Relaxed crystal structures

PrRuBN (P4/nmm), relaxed in r2SCAN:
{"group": "P4/nmm", "origin": 2, "cell": {"a": 3.732, "c": 7.869}, "sites": [["Pr", "2c", 0.25, 0.25, 0.3314], ["Ru", "2a", 0.75, 0.25, 0], ["B", "2c", 0.25, 0.25, 0.8376], ["N", "2c", 0.25, 0.25, 0.6508]]}

ThReBN (P4/nmm), relaxed in r2SCAN:
{"group": "P4/nmm", "origin": 2, "cell": {"a": 3.722, "c": 8.084}, "sites": [["Th", "2c", 0.25, 0.25, 0.3311], ["Re", "2a", 0.75, 0.25, 0], ["B", "2c", 0.25, 0.25, 0.8292], ["N", "2c", 0.25, 0.25, 0.6375]]}

ThOsBN (P4/nmm), relaxed in r2SCAN:
{"group": "P4/nmm", "origin": 2, "cell": {"a": 3.806, "c": 7.69}, "sites": [["Th", "2c", 0.25, 0.25, 0.325], ["Os", "2a", 0.75, 0.25, 0], ["B", "2c", 0.25, 0.25, 0.8472], ["N", "2c", 0.25, 0.25, 0.6429]]}

PaTcBN (P4/nmm), relaxed in r2SCAN:
{"group": "P4/nmm", "origin": 2, "cell": {"a": 3.627, "c": 7.887}, "sites": [["Pa", "2c", 0.25, 0.25, 0.3318], ["Tc", "2a", 0.75, 0.25, 0], ["B", "2c", 0.25, 0.25, 0.8212], ["N", "2c", 0.25, 0.25, 0.6296]]}

ThTcBN (P4/nmm), relaxed in r2SCAN:
{"group": "P4/nmm", "origin": 2, "cell": {"a": 3.706, "c": 8.075}, "sites": [["Th", "2c", 0.25, 0.25, 0.3306], ["Tc", "2a", 0.75, 0.25, 0], ["B", "2c", 0.25, 0.25, 0.8285], ["N", "2c", 0.25, 0.25, 0.6378]]}

LaReBN (P4/nmm), relaxed in r2SCAN:
{"group": "P4/nmm", "origin": 2, "cell": {"a": 3.706, "c": 8.325}, "sites": [["La", "2c", 0.25, 0.25, 0.3373], ["Re", "2a", 0.75, 0.25, 0], ["B", "2c", 0.25, 0.25, 0.8234], ["N", "2c", 0.25, 0.25, 0.6458]]}

ThRuBN (P4/nmm), relaxed in r2SCAN:
{"group": "P4/nmm", "origin": 2, "cell": {"a": 3.824, "c": 7.508}, "sites": [["Th", "2c", 0.25, 0.25, 0.32], ["Ru", "2a", 0.75, 0.25, 0], ["B", "2c", 0.25, 0.25, 0.8492], ["N", "2c", 0.25, 0.25, 0.6438]]}
